Relaxed structures: Fddd TiSi2(010) on Fm-3m Co(111)

1 cell of TiSi2(010) on 4 of Co(111), with [10-1] along [10-1]; the film is strained by +3.7% and +0.8% in the plane and −0.2% along its normal. The learned potential PET-MAD placed the film on the substrate, for up to three pairs of terminations. DFT then relaxed up to 6 Å on each side of the interface, with the rest of the substrate held and the rest of the film rigid, and the same atoms of each slab alone.

The interface (24 Co, 12 Si and 6 Ti atoms), relaxed in r2SCAN+rVV10:
42
Lattice="4.953 0 0 -2.4765 4.2894 0 0 0 35.84" pbc="T T F"
Co 1.238 0.715 6.528
Co 3.715 0.715 6.528
Co 0 2.86 6.528
Co 2.477 2.86 6.528
Co 0 1.43 8.55
Co 2.477 1.43 8.55
Co -1.238 3.575 8.55
Co 1.238 3.575 8.55
Co 0 0 10.572
Co 2.477 0 10.572
Co -1.238 2.145 10.572
Co 1.238 2.145 10.572
Co 1.266 0.727 12.568
Co 3.746 0.726 12.587
Co 0.032 2.874 12.595
Co 2.507 2.874 12.592
Co 0.088 1.449 14.591
Co 2.518 1.433 14.583
Co -1.168 3.622 14.597
Co 1.329 3.61 14.658
Co -1.154 2.169 16.427
Co 1.339 2.188 16.624
Co 2.606 0.028 16.661
Co 0.145 0.056 16.74
Si 1.655 0.977 18.584
Si 1.361 3.497 18.588
Ti -0.936 2.232 18.756
Si 0.295 0.071 20.249
Ti 2.776 0.108 20.803
Si -0.914 2.242 21.468
Si 1.562 2.253 22.089
Ti 0.324 0.106 22.811
Si 2.803 0.114 23.539
Si -0.913 2.257 24.172
Ti 1.563 2.259 24.886
Si 0.327 0.114 25.567
Si 2.817 0.102 26.138
Ti -0.922 2.257 26.896
Si 1.574 2.266 27.72
Si 0.347 0.034 28.073
Ti 2.844 0.137 28.851
Si -0.199 1.931 29.448

The strained slab of Fddd TiSi2(010) alone (12 Si and 6 Ti atoms), relaxed in r2SCAN+rVV10:
18
Lattice="4.953 0 0 -2.4765 4.2894 0 0 0 25.6" pbc="T T F"
Si 3.354 0.038 7.168
Ti -0.703 2.348 7.757
Si 1.765 2.207 8.316
Si 0.43 0.158 8.857
Ti 2.923 0.144 9.778
Si -0.759 2.272 10.463
Si 1.705 2.278 11.021
Ti 0.459 0.134 11.679
Si 2.937 0.14 12.485
Si -0.779 2.283 13.118
Ti 1.696 2.284 13.832
Si 0.46 0.14 14.513
Si 2.95 0.128 15.083
Ti -0.789 2.283 15.842
Si 1.707 2.292 16.666
Si 0.48 0.06 17.018
Ti 2.977 0.163 17.796
Si -0.066 1.957 18.394
